Relaxed structures from a DFT study of interstitial H at the Si core of the basal 90° Shockley partial in SiC (P63mc)

They can include metastable forms and reference structures, such as a clean host or a free molecule. Learned potentials proposed many of the starting structures, and made any amorphous part.

The defect in the dipole's cell (C448HSi448, charge +1), relaxed in r2SCAN:
897
Lattice="19.5304 -20.1947 -1.4829 17.7455 20.1947 1.5496 0 0 12.3107" pbc="T T T"
C 7.009 -2.982 -0.085
Si 5.332 -2.256 -0.102
C 19.125 -17.964 -0.016
Si 20.92 -17.341 -0.024
C 15.703 -15.413 -0.002
C 20.994 -15.448 -0.004
Si 17.479 -14.79 0.001
Si 22.786 -14.826 -0.001
C 17.504 -12.901 0.017
C 22.818 -12.922 0.023
Si 15.741 -12.267 0.02
Si 21.046 -12.284 0.023
Si 26.39 -12.317 0.044
C 10.426 -10.42 0.022
C 15.735 -10.392 0.034
C 21.05 -10.391 0.038
C 26.396 -10.399 0.048
Si 13.961 -9.777 0.033
Si 19.271 -9.757 0.04
Si 24.614 -9.754 0.045
C 8.644 -7.956 0.003
C 13.936 -7.9 0.049
C 29.965 -7.821 0.048
Si 10.416 -7.359 0.035
C 31.791 -5.283 0.019
Si 6.931 -4.856 -0.034
C 33.718 -2.797 0
Si 31.952 -2.117 -0.001
C 19.244 -7.863 0.056
C 24.604 -7.84 0.057
Si 15.691 -7.257 0.057
Si 21.015 -7.233 0.059
Si 26.385 -7.193 0.059
C 10.407 -5.511 0.059
C 15.637 -5.375 0.079
C 20.958 -5.342 0.076
C 26.36 -5.277 0.071
Si 12.133 -4.82 0.08
Si 17.384 -4.728 0.081
Si 22.725 -4.7 0.08
Si 28.15 -4.618 0.054
C 12.079 -2.935 0.127
C 17.269 -2.836 0.102
C 22.609 -2.806 0.102
C 28.106 -2.683 0.058
Si 15.474 -2.219 0.115
Si 20.782 -2.192 0.1
Si 26.216 -2.112 0.121
C 15.25 -0.333 0.142
C 20.573 -0.308 0.117
Si 18.764 0.322 0.113
Si 24.088 0.37 0.142
Si 10.316 -2.409 0.153
C 25.967 -0.223 0.209
Si 13.424 0.279 0.191
C 9.894 -0.575 0.45
C 8.308 -0.561 1.101
C 29.715 -0.22 1.332
C 4.435 -2.878 1.449
Si 7.887 -2.394 1.441
C 2.935 -0.319 1.421
Si 4.764 0.292 1.369
C 4.944 2.183 1.433
Si 6.784 2.767 1.439
Si 18.264 -17.326 1.523
C 23.664 -15.472 1.534
C 18.338 -15.436 1.537
Si 14.843 -14.768 1.54
Si 20.121 -14.808 1.538
Si 7.763 -7.354 1.536
C 7.775 -5.499 1.52
C 31.001 -2.755 1.549
Si 2.713 -2.215 1.456
Si 34.671 -2.182 1.542
Si 29.209 -2.088 1.509
C 34.927 -0.288 1.541
Si 36.719 0.338 1.53
Si 31.5 0.404 1.501
C 31.616 2.291 1.528
Si 33.395 2.9 1.537
Si 28.183 3.017 1.54
C 6.824 4.675 1.494
C 28.191 4.859 1.539
C 12.203 9.783 1.548
Si 10.426 10.439 1.54
Si 15.773 10.412 1.549
C 15.794 12.316 1.53
C 21.097 12.281 1.533
Si 17.581 12.933 1.528
Si 22.869 12.883 1.533
Si 12.229 12.99 1.522
C 17.639 14.827 1.509
C 22.905 14.76 1.511
Si 14.087 15.497 1.506
Si 19.432 15.451 1.503
C 19.552 17.349 1.474
Si 17.811 17.998 1.479
C 14.86 -12.889 1.554
C 20.154 -12.911 1.557
C 25.49 -12.947 1.575
Si 13.093 -12.268 1.557
Si 18.387 -12.278 1.56
Si 23.715 -12.297 1.567
C 13.086 -10.405 1.569
C 18.387 -10.392 1.575
C 23.722 -10.392 1.581
Si 11.31 -9.808 1.564
Si 16.612 -9.761 1.577
Si 21.94 -9.756 1.581
Si 27.288 -9.752 1.59
C 11.297 -7.948 1.574
C 16.583 -7.874 1.593
C 21.92 -7.853 1.595
C 27.29 -7.823 1.595
Si 13.048 -7.298 1.59
Si 18.345 -7.242 1.598
Si 23.698 -7.216 1.598
Si 29.075 -7.18 1.591
C 13.013 -5.426 1.615
C 18.286 -5.356 1.616
C 23.653 -5.317 1.614
C 29.088 -5.249 1.583
Si 9.538 -4.92 1.599
Si 14.745 -4.752 1.622
Si 20.043 -4.716 1.618
Si 25.429 -4.658 1.618
Si 30.92 -4.66 1.572
C 19.924 -2.824 1.635
C 25.333 -2.754 1.648
Si 18.116 -2.203 1.64
Si 23.477 -2.167 1.643
Si 21.429 0.336 1.647
C 10.511 2.085 1.645
C 15.937 2.203 1.64
C 21.257 2.225 1.623
C 26.455 2.374 1.616
Si 12.303 2.77 1.642
Si 17.699 2.838 1.626
Si 22.996 2.87 1.618
C 12.237 4.674 1.599
C 17.614 4.727 1.6
C 22.927 4.752 1.592
Si 8.63 5.287 1.559
Si 14.02 5.334 1.596
Si 19.378 5.365 1.594
Si 24.671 5.413 1.576
Si 29.955 5.462 1.554
C 8.637 7.22 1.552
C 13.991 7.243 1.574
C 19.338 7.257 1.574
C 24.647 7.285 1.566
C 29.956 7.323 1.565
Si 12.203 7.867 1.566
Si 17.557 7.881 1.572
Si 22.87 7.887 1.569
Si 28.179 7.919 1.562
C 17.547 9.774 1.554
C 22.856 9.759 1.557
Si 21.087 10.393 1.552
Si 26.394 10.376 1.562
C 9.554 -3.09 1.664
C 14.645 -2.86 1.652
Si 12.862 -2.26 1.675
C 17.914 -0.317 1.652
C 23.253 -0.284 1.668
Si 16.101 0.309 1.67
C 12.573 -0.378 1.757
Si 26.666 0.533 1.841
Si 10.703 0.185 1.888
Si 7.494 0.205 2.748
Si 28.858 0.543 2.819
C 5.621 -0.362 2.88
Si 6.931 -4.856 3.044
C 7.008 -2.983 2.993
Si 5.331 -2.256 2.976
C 32.269 -0.261 3.041
Si 2.086 0.321 2.974
C 7.689 2.104 2.968
C 2.252 2.213 2.993
C 29.031 2.387 3.048
Si 4.066 2.826 2.982
Si 5.936 5.331 3.034
C 14.966 14.849 3.048
C 20.285 14.806 3.046
Si 22.067 15.419 3.042
Si 16.774 15.466 3.044
C 16.893 17.364 3.022
C 19.113 -17.967 3.059
Si 20.913 -17.344 3.052
C 20.99 -15.451 3.073
C 15.696 -15.421 3.075
Si 17.471 -14.796 3.078
Si 22.783 -14.827 3.077
C 17.502 -12.905 3.094
C 22.817 -12.922 3.1
Si 15.739 -12.272 3.097
Si 21.045 -12.286 3.1
Si 26.39 -12.317 3.121
C 10.426 -10.421 3.1
C 15.734 -10.395 3.111
C 21.05 -10.391 3.116
C 26.397 -10.399 3.126
Si 13.961 -9.777 3.111
Si 19.27 -9.759 3.117
Si 24.617 -9.751 3.122
C 8.644 -7.957 3.08
C 13.936 -7.901 3.127
C 19.244 -7.864 3.133
C 24.61 -7.834 3.134
C 29.969 -7.828 3.129
Si 10.415 -7.36 3.113
Si 15.69 -7.257 3.135
Si 21.015 -7.233 3.137
Si 26.393 -7.184 3.136
C 10.407 -5.511 3.137
C 26.375 -5.26 3.145
C 31.807 -5.313 3.112
Si 28.172 -4.586 3.113
C 33.735 -2.807 3.086
C 28.169 -2.601 3.081
Si 31.97 -2.152 3.082
Si 34.067 0.356 3.064
C 34.223 2.246 3.073
Si 9.547 2.692 3.137
Si 30.785 2.954 3.071
C 9.53 4.627 3.115
C 14.935 4.712 3.141
C 20.277 4.735 3.135
C 25.552 4.82 3.121
C 30.821 4.821 3.084
Si 11.322 5.298 3.129
Si 16.708 5.355 3.135
Si 22.032 5.377 3.128
Si 27.305 5.459 3.09
C 11.311 7.223 3.107
C 16.67 7.255 3.114
C 21.996 7.263 3.111
C 27.298 7.317 3.099
Si 9.531 7.865 3.092
Si 14.883 7.876 3.11
Si 20.219 7.882 3.11
Si 25.52 7.905 3.104
C 9.535 9.789 3.08
C 14.878 9.779 3.091
C 20.205 9.766 3.094
C 25.509 9.765 3.1
Si 13.1 10.423 3.083
Si 18.436 10.404 3.089
Si 23.735 10.381 3.094
C 13.118 12.342 3.066
C 18.453 12.301 3.07
C 23.736 12.254 3.077
Si 20.231 12.917 3.068
Si 14.914 12.95 3.066
C 15.637 -5.375 3.157
C 20.958 -5.342 3.153
Si 12.133 -4.82 3.158
Si 17.383 -4.727 3.158
Si 22.725 -4.698 3.156
C 12.079 -2.935 3.204
C 17.268 -2.836 3.178
C 22.608 -2.804 3.174
Si 10.316 -2.409 3.231
Si 15.473 -2.218 3.192
Si 20.781 -2.191 3.174
Si 26.216 -2.085 3.184
C 15.249 -0.333 3.218
C 20.578 -0.306 3.181
Si 18.766 0.323 3.184
Si 24.053 0.365 3.233
C 13.244 2.172 3.192
C 18.605 2.215 3.166
C 23.875 2.254 3.164
Si 15.017 2.82 3.174
Si 20.357 2.849 3.158
Si 25.578 2.961 3.151
C 25.854 -0.226 3.324
Si 13.423 0.279 3.268
C 9.895 -0.576 3.528
C 8.308 -0.561 4.179
C 29.625 -0.198 4.408
Si 4.765 0.291 4.449
C 4.434 -2.878 4.528
Si 7.887 -2.394 4.518
Si 2.712 -2.215 4.535
C 2.936 -0.32 4.502
Si 31.415 0.391 4.549
C 4.945 2.182 4.511
Si 6.784 2.766 4.517
C 18.022 19.892 4.548
Si 18.255 -17.328 4.598
C 23.663 -15.472 4.611
C 18.334 -15.438 4.614
Si 14.838 -14.772 4.615
Si 20.118 -14.81 4.615
C 14.858 -12.893 4.632
C 20.153 -12.912 4.634
Si 13.092 -12.271 4.633
Si 18.386 -12.279 4.636
Si 23.715 -12.297 4.643
C 13.086 -10.407 4.646
Si 11.31 -9.81 4.642
Si 7.763 -7.355 4.613
C 7.776 -5.499 4.597
Si 30.917 -4.661 4.649
C 30.993 -2.757 4.626
Si 34.668 -2.183 4.623
Si 29.202 -2.058 4.588
C 34.885 -0.288 4.607
Si 36.694 0.336 4.602
C 31.597 2.277 4.6
Si 33.372 2.889 4.61
Si 28.173 3.01 4.608
C 6.825 4.675 4.571
C 28.186 4.857 4.62
Si 8.63 5.287 4.636
Si 29.953 5.452 4.626
C 8.637 7.219 4.63
C 24.643 7.296 4.646
C 29.956 7.318 4.641
Si 12.204 7.867 4.643
Si 17.557 7.881 4.649
Si 22.868 7.891 4.647
Si 28.18 7.918 4.64
C 12.205 9.783 4.626
C 17.547 9.773 4.631
C 22.854 9.762 4.635
Si 10.428 10.436 4.62
Si 15.773 10.411 4.627
Si 21.086 10.395 4.63
Si 26.394 10.375 4.639
C 15.793 12.316 4.609
C 21.096 12.282 4.611
Si 17.58 12.933 4.606
Si 22.868 12.883 4.611
Si 12.236 12.976 4.608
C 17.638 14.827 4.588
C 22.904 14.76 4.589
Si 14.095 15.487 4.588
Si 19.432 15.451 4.581
C 19.552 17.348 4.553
Si 17.812 17.996 4.559
C 25.49 -12.947 4.653
C 18.387 -10.393 4.652
C 23.723 -10.391 4.657
Si 16.611 -9.762 4.653
Si 21.94 -9.756 4.657
Si 27.289 -9.751 4.667
C 11.297 -7.949 4.652
C 16.582 -7.875 4.67
C 21.921 -7.853 4.672
C 27.291 -7.822 4.671
Si 13.048 -7.298 4.668
Si 18.345 -7.242 4.674
Si 23.699 -7.215 4.675
Si 29.074 -7.176 4.665
C 13.013 -5.426 4.693
C 18.285 -5.356 4.693
C 23.654 -5.315 4.689
C 29.085 -5.237 4.653
Si 9.538 -4.92 4.677
Si 14.745 -4.752 4.7
Si 20.042 -4.716 4.694
Si 25.432 -4.654 4.69
C 9.554 -3.09 4.741
C 14.646 -2.859 4.73
C 19.921 -2.823 4.709
C 25.338 -2.755 4.713
Si 18.114 -2.202 4.716
Si 23.469 -2.164 4.715
C 17.913 -0.316 4.725
C 23.204 -0.285 4.747
Si 16.1 0.31 4.745
Si 21.405 0.336 4.725
C 10.511 2.085 4.723
C 15.936 2.203 4.716
C 21.246 2.227 4.7
C 26.436 2.38 4.694
Si 12.304 2.77 4.719
Si 17.698 2.838 4.702
Si 22.983 2.874 4.695
C 12.238 4.674 4.677
C 17.614 4.727 4.677
C 22.922 4.757 4.67
Si 14.021 5.334 4.674
Si 19.379 5.365 4.671
Si 24.663 5.429 4.657
C 13.992 7.243 4.651
C 19.339 7.257 4.652
Si 12.862 -2.26 4.753
C 12.574 -0.377 4.835
Si 26.613 0.534 4.922
Si 10.704 0.185 4.966
Si 7.495 0.205 5.826
Si 28.815 0.533 5.918
C 5.622 -0.362 5.957
Si 2.08 0.321 6.048
C 7.689 2.104 6.045
C 19.113 -17.966 6.132
Si 20.914 -17.343 6.127
C 20.991 -15.45 6.149
Si 6.931 -4.856 6.122
C 7.009 -2.983 6.071
Si 5.332 -2.256 6.054
C 32.217 -0.256 6.115
Si 34.028 0.357 6.132
C 2.249 2.213 6.068
C 34.211 2.244 6.147
C 29.014 2.379 6.13
Si 4.064 2.825 6.058
Si 30.771 2.945 6.14
Si 5.935 5.331 6.111
C 18.452 12.301 6.149
Si 14.915 12.948 6.147
Si 20.23 12.917 6.146
C 14.968 14.847 6.132
C 20.284 14.807 6.125
Si 22.067 15.419 6.12
Si 16.774 15.467 6.125
C 16.891 17.366 6.104
C 15.694 -15.419 6.153
Si 17.471 -14.794 6.155
Si 22.784 -14.827 6.153
C 17.501 -12.904 6.173
C 22.817 -12.922 6.177
Si 15.738 -12.271 6.173
Si 21.045 -12.285 6.175
Si 26.39 -12.317 6.198
C 10.426 -10.422 6.178
C 15.734 -10.395 6.189
C 21.05 -10.391 6.192
C 26.396 -10.399 6.203
Si 13.96 -9.778 6.188
Si 19.27 -9.758 6.193
Si 24.616 -9.752 6.2
C 8.644 -7.958 6.158
C 13.936 -7.901 6.204
C 19.243 -7.863 6.21
C 24.608 -7.835 6.211
C 29.968 -7.827 6.204
Si 10.416 -7.36 6.191
Si 15.69 -7.257 6.212
Si 21.014 -7.233 6.213
Si 26.391 -7.186 6.212
C 10.408 -5.511 6.214
C 15.637 -5.375 6.234
C 20.955 -5.342 6.229
C 26.371 -5.265 6.219
C 31.802 -5.311 6.192
Si 12.133 -4.82 6.236
Si 17.384 -4.727 6.236
Si 22.721 -4.7 6.23
Si 28.164 -4.586 6.186
C 22.598 -2.807 6.245
C 33.723 -2.803 6.166
C 28.152 -2.605 6.154
Si 20.774 -2.189 6.248
Si 31.953 -2.148 6.159
C 18.601 2.215 6.244
C 23.858 2.256 6.239
Si 9.547 2.692 6.214
Si 20.351 2.851 6.236
Si 25.557 2.976 6.221
C 9.531 4.627 6.193
C 14.936 4.712 6.218
C 20.275 4.736 6.214
C 25.545 4.831 6.196
C 30.816 4.814 6.161
Si 11.322 5.298 6.206
Si 16.709 5.355 6.212
Si 22.03 5.379 6.207
Si 27.302 5.459 6.167
C 11.312 7.223 6.185
C 16.671 7.254 6.191
C 21.996 7.264 6.19
C 27.297 7.318 6.177
Si 9.531 7.864 6.17
Si 14.884 7.876 6.188
Si 20.218 7.882 6.188
Si 25.519 7.905 6.185
C 9.535 9.787 6.158
C 14.88 9.777 6.169
C 20.205 9.766 6.172
C 25.509 9.765 6.179
Si 13.102 10.42 6.164
Si 18.435 10.405 6.168
Si 23.735 10.381 6.172
C 13.121 12.334 6.15
C 23.736 12.254 6.155
C 12.08 -2.935 6.282
C 17.27 -2.834 6.256
Si 10.317 -2.409 6.309
Si 15.475 -2.218 6.27
Si 26.197 -2.09 6.255
C 15.252 -0.333 6.296
C 20.555 -0.306 6.258
Si 13.425 0.279 6.346
Si 18.756 0.323 6.262
Si 24.006 0.364 6.3
C 13.245 2.172 6.27
Si 15.018 2.819 6.252
C 25.791 -0.236 6.381
C 9.895 -0.576 6.606
C 8.309 -0.561 7.256
C 29.593 -0.217 7.54
Si 4.764 0.291 7.524
C 4.434 -2.878 7.605
Si 7.888 -2.394 7.596
Si 2.712 -2.215 7.612
C 2.935 -0.319 7.575
Si 31.381 0.402 7.638
C 4.944 2.182 7.588
Si 6.784 2.766 7.594
C 6.824 4.675 7.649
C 19.548 17.35 7.632
Si 17.806 17.997 7.639
C 18.008 19.893 7.62
Si 18.27 -17.32 7.673
C 23.663 -15.472 7.688
C 18.34 -15.432 7.691
Si 14.841 -14.766 7.693
Si 20.123 -14.806 7.691
C 14.858 -12.889 7.71
C 20.156 -12.91 7.711
C 25.49 -12.947 7.73
Si 13.091 -12.27 7.71
Si 18.39 -12.274 7.712
Si 23.714 -12.297 7.72
C 13.086 -10.407 7.724
C 18.388 -10.389 7.728
C 23.722 -10.393 7.734
Si 11.31 -9.809 7.72
Si 16.612 -9.761 7.73
Si 21.938 -9.757 7.734
Si 27.287 -9.752 7.745
C 11.298 -7.949 7.73
C 16.583 -7.873 7.748
C 21.918 -7.855 7.749
C 27.288 -7.824 7.749
Si 7.763 -7.354 7.691
Si 13.049 -7.298 7.745
Si 29.072 -7.178 7.738
C 7.776 -5.499 7.675
C 29.08 -5.247 7.725
Si 30.909 -4.655 7.727
C 30.977 -2.749 7.708
Si 34.65 -2.18 7.703
Si 29.176 -2.079 7.671
C 34.868 -0.284 7.675
Si 36.689 0.339 7.674
C 31.593 2.279 7.676
Si 33.371 2.892 7.684
Si 28.163 3.009 7.679
C 28.183 4.855 7.7
Si 8.63 5.287 7.714
Si 24.664 5.421 7.741
Si 29.951 5.45 7.702
C 8.637 7.219 7.708
C 13.992 7.243 7.729
C 19.338 7.257 7.73
C 24.644 7.29 7.728
C 29.955 7.316 7.718
Si 12.204 7.867 7.722
Si 17.557 7.881 7.728
Si 22.868 7.889 7.727
Si 28.179 7.916 7.719
C 12.205 9.783 7.706
C 17.547 9.774 7.71
C 22.855 9.761 7.713
Si 10.427 10.437 7.696
Si 15.773 10.412 7.706
Si 21.086 10.394 7.708
Si 26.394 10.375 7.718
C 15.793 12.317 7.69
C 21.096 12.281 7.689
Si 17.579 12.934 7.686
Si 22.868 12.883 7.689
Si 12.234 12.978 7.687
C 17.636 14.829 7.668
C 22.905 14.76 7.667
Si 14.09 15.49 7.668
Si 19.43 15.452 7.66
Si 18.345 -7.242 7.752
Si 23.694 -7.219 7.752
C 13.013 -5.425 7.77
C 18.286 -5.355 7.771
C 23.645 -5.322 7.765
Si 9.538 -4.92 7.755
Si 14.746 -4.752 7.778
Si 20.043 -4.715 7.773
Si 25.419 -4.667 7.76
C 9.554 -3.09 7.819
C 14.646 -2.859 7.808
C 19.925 -2.821 7.791
C 25.303 -2.773 7.77
Si 12.863 -2.26 7.83
Si 18.116 -2.201 7.796
Si 23.45 -2.165 7.785
C 17.914 -0.315 7.809
C 23.164 -0.287 7.816
Si 16.101 0.31 7.826
Si 21.385 0.335 7.8
C 10.511 2.085 7.8
C 15.936 2.203 7.795
C 21.241 2.227 7.779
C 26.413 2.401 7.754
Si 12.304 2.77 7.797
Si 17.698 2.838 7.782
Si 22.978 2.875 7.775
C 12.238 4.674 7.755
C 17.614 4.727 7.756
C 22.921 4.756 7.75
Si 14.021 5.333 7.752
Si 19.378 5.365 7.75
C 12.575 -0.377 7.912
Si 26.529 0.547 7.929
Si 10.704 0.185 8.044
Si 7.494 0.205 8.903
Si 28.643 0.548 8.935
C 5.621 -0.362 9.034
C 7.009 -2.983 9.148
Si 5.332 -2.256 9.131
Si 2.082 0.322 9.122
C 7.689 2.104 9.123
C 2.25 2.214 9.144
Si 4.065 2.826 9.135
C 19.121 -17.962 9.211
Si 20.919 -17.34 9.206
C 15.72 -15.382 9.232
C 20.994 -15.447 9.227
Si 17.49 -14.775 9.233
Si 22.786 -14.826 9.231
C 17.51 -12.891 9.25
C 8.644 -7.957 9.236
Si 6.932 -4.856 9.199
Si 28.14 -4.612 9.249
C 28.081 -2.674 9.191
C 32.197 -0.223 9.212
Si 34.061 0.374 9.208
C 34.226 2.259 9.223
C 29.024 2.357 9.207
Si 30.782 2.945 9.212
C 30.816 4.813 9.239
Si 5.936 5.331 9.189
Si 27.302 5.452 9.248
Si 9.531 7.865 9.247
C 9.535 9.789 9.236
C 14.878 9.779 9.247
C 20.205 9.766 9.249
Si 13.1 10.425 9.244
Si 18.435 10.404 9.245
Si 23.736 10.38 9.25
C 13.116 12.344 9.233
C 18.453 12.301 9.227
C 23.736 12.254 9.232
Si 20.231 12.917 9.224
Si 14.912 12.953 9.227
C 20.285 14.807 9.203
C 14.961 14.855 9.214
Si 22.067 15.419 9.197
Si 16.769 15.47 9.205
C 16.879 17.371 9.185
C 22.818 -12.922 9.255
Si 15.742 -12.267 9.25
Si 21.046 -12.284 9.254
Si 26.39 -12.317 9.276
C 10.427 -10.422 9.255
C 15.735 -10.392 9.266
C 21.05 -10.391 9.27
C 26.395 -10.399 9.281
Si 13.961 -9.777 9.266
Si 19.271 -9.757 9.272
Si 24.613 -9.755 9.277
C 13.936 -7.9 9.282
C 19.243 -7.863 9.288
C 24.602 -7.84 9.289
C 29.964 -7.82 9.283
Si 10.416 -7.359 9.268
Si 15.691 -7.257 9.29
Si 21.014 -7.233 9.291
Si 26.383 -7.193 9.289
C 10.408 -5.511 9.292
C 15.638 -5.375 9.312
C 20.957 -5.341 9.308
C 26.354 -5.278 9.295
C 31.785 -5.279 9.282
Si 12.133 -4.82 9.313
Si 17.384 -4.727 9.314
Si 22.724 -4.7 9.311
C 17.27 -2.835 9.335
C 22.607 -2.804 9.333
C 33.694 -2.784 9.253
Si 15.475 -2.218 9.348
Si 20.779 -2.189 9.333
Si 26.153 -2.111 9.297
Si 31.91 -2.117 9.253
Si 18.761 0.323 9.347
C 13.245 2.172 9.348
C 18.602 2.215 9.325
C 23.86 2.252 9.318
Si 9.547 2.692 9.292
Si 15.018 2.819 9.33
Si 20.353 2.85 9.318
Si 25.572 2.947 9.306
C 9.53 4.627 9.271
C 14.935 4.712 9.297
C 20.275 4.735 9.293
C 25.55 4.811 9.285
Si 11.322 5.298 9.284
Si 16.708 5.355 9.291
Si 22.03 5.378 9.287
C 11.311 7.223 9.262
C 16.67 7.255 9.269
C 21.996 7.263 9.269
C 27.297 7.312 9.257
Si 14.883 7.877 9.265
Si 20.218 7.882 9.266
Si 25.52 7.904 9.264
C 25.51 9.764 9.258
C 12.079 -2.935 9.36
Si 10.317 -2.409 9.386
C 15.251 -0.333 9.375
C 20.567 -0.305 9.351
C 25.717 -0.259 9.389
Si 13.424 0.279 9.424
Si 23.977 0.358 9.357
C 9.895 -0.576 9.683
C 8.308 -0.561 10.334
Si 4.764 0.292 10.601
C 4.435 -2.878 10.682
Si 7.888 -2.394 10.673
Si 2.713 -2.214 10.688
C 2.934 -0.318 10.652
C 34.899 -0.277 10.747
C 28.356 -0.231 10.665
Si 36.707 0.342 10.747
C 4.944 2.183 10.665
Si 6.784 2.767 10.671
Si 28.177 2.989 10.747
C 6.824 4.675 10.726
C 17.638 14.829 10.744
C 22.905 14.76 10.744
Si 14.078 15.504 10.75
Si 19.431 15.452 10.737
C 19.55 17.35 10.708
Si 17.808 17.998 10.713
C 18.013 19.895 10.689
Si 18.281 -17.317 10.758
C 23.664 -15.471 10.766
C 18.346 -15.429 10.77
Si 14.852 -14.754 10.775
Si 20.127 -14.804 10.772
C 14.861 -12.882 10.789
C 20.157 -12.908 10.79
C 25.49 -12.947 10.808
Si 13.092 -12.268 10.788
Si 18.391 -12.273 10.793
Si 23.715 -12.297 10.799
C 13.086 -10.405 10.8
C 18.388 -10.388 10.808
C 23.721 -10.393 10.813
Si 11.31 -9.808 10.797
Si 16.612 -9.76 10.809
Si 21.939 -9.757 10.813
Si 27.287 -9.752 10.823
C 11.297 -7.948 10.807
C 16.583 -7.873 10.826
C 21.919 -7.854 10.828
C 27.286 -7.823 10.827
Si 7.763 -7.354 10.768
Si 13.049 -7.298 10.823
Si 18.346 -7.242 10.83
Si 23.696 -7.218 10.831
Si 29.068 -7.174 10.819
C 7.776 -5.499 10.752
C 13.013 -5.425 10.848
C 18.287 -5.355 10.849
C 23.651 -5.318 10.846
C 29.06 -5.234 10.808
Si 9.538 -4.92 10.832
Si 25.428 -4.662 10.848
Si 30.865 -4.603 10.806
C 30.865 -2.613 10.791
Si 34.663 -2.176 10.774
Si 28.895 -2.069 10.763
Si 31.733 0.56 10.8
C 26.474 2.29 10.826
C 31.67 2.383 10.768
Si 33.436 2.952 10.769
C 12.238 4.674 10.832
C 17.614 4.727 10.834
C 22.924 4.753 10.829
C 28.186 4.839 10.778
Si 8.63 5.287 10.792
Si 14.02 5.334 10.83
Si 19.378 5.364 10.828
Si 24.667 5.418 10.818
Si 29.95 5.45 10.779
C 8.637 7.22 10.785
C 13.991 7.243 10.807
C 19.338 7.257 10.808
C 24.645 7.288 10.805
C 29.954 7.315 10.796
Si 12.203 7.867 10.799
Si 17.556 7.881 10.805
Si 22.869 7.888 10.805
Si 28.179 7.917 10.796
C 12.203 9.784 10.783
C 17.547 9.774 10.787
C 22.855 9.76 10.791
Si 10.426 10.44 10.775
Si 15.773 10.412 10.783
Si 21.087 10.394 10.785
Si 26.395 10.375 10.795
C 15.794 12.317 10.766
C 21.097 12.281 10.766
Si 17.58 12.934 10.762
Si 22.869 12.883 10.766
Si 12.227 12.993 10.771
Si 14.746 -4.752 10.855
Si 20.044 -4.716 10.852
C 9.554 -3.09 10.896
C 14.646 -2.859 10.885
C 19.925 -2.823 10.87
C 25.336 -2.755 10.876
Si 12.862 -2.26 10.908
Si 18.116 -2.202 10.875
Si 23.47 -2.166 10.877
C 17.915 -0.317 10.889
C 23.218 -0.285 10.922
Si 16.101 0.31 10.905
Si 21.412 0.335 10.895
Si 26.591 0.394 10.879
C 10.511 2.085 10.878
C 15.936 2.203 10.874
C 21.25 2.225 10.861
Si 12.304 2.77 10.875
Si 17.698 2.838 10.861
Si 22.987 2.871 10.854
C 12.574 -0.377 10.99
Si 10.704 0.185 11.121
H 30.297 0.287 11.06
Si 7.494 0.205 11.981
C 5.621 -0.362 12.112
Si 29.159 0.584 12.109
Si 2.084 0.323 12.201
C 7.688 2.104 12.201
C 2.252 2.215 12.223
Si 4.066 2.827 12.214
C 32.362 -0.235 12.311
Si 34.133 0.367 12.317
C 34.246 2.26 12.307
C 29.048 2.386 12.277
Si 30.817 2.991 12.315
C 9.53 4.627 12.348
C 25.561 4.797 12.346
C 30.824 4.839 12.322
Si 5.936 5.331 12.267
Si 27.306 5.453 12.321
C 11.311 7.223 12.34
C 16.669 7.255 12.347
C 21.996 7.262 12.346
C 27.298 7.313 12.332
Si 9.531 7.865 12.325
Si 14.883 7.877 12.343
Si 20.218 7.882 12.344
Si 25.521 7.905 12.339
C 9.534 9.79 12.313
C 14.878 9.779 12.324
C 20.206 9.765 12.327
C 25.51 9.765 12.334
Si 13.1 10.424 12.318
Si 18.436 10.404 12.322
Si 23.736 10.38 12.327
C 13.119 12.341 12.304
C 18.454 12.301 12.303
C 23.736 12.254 12.31
Si 20.232 12.917 12.301
Si 14.914 12.953 12.3
C 20.285 14.806 12.279
C 14.964 14.853 12.283
Si 22.068 15.419 12.274
Si 16.772 15.469 12.279
C 16.887 17.37 12.257
C 13.244 2.171 12.426
C 18.605 2.215 12.402
C 23.886 2.251 12.393
Si 9.547 2.692 12.37
Si 15.017 2.819 12.408
Si 20.356 2.849 12.395
Si 25.6 2.926 12.369
C 14.935 4.712 12.374
C 20.276 4.735 12.37
Si 11.322 5.298 12.362
Si 16.708 5.355 12.368
Si 22.031 5.377 12.364
C 18.016 19.895 13.77
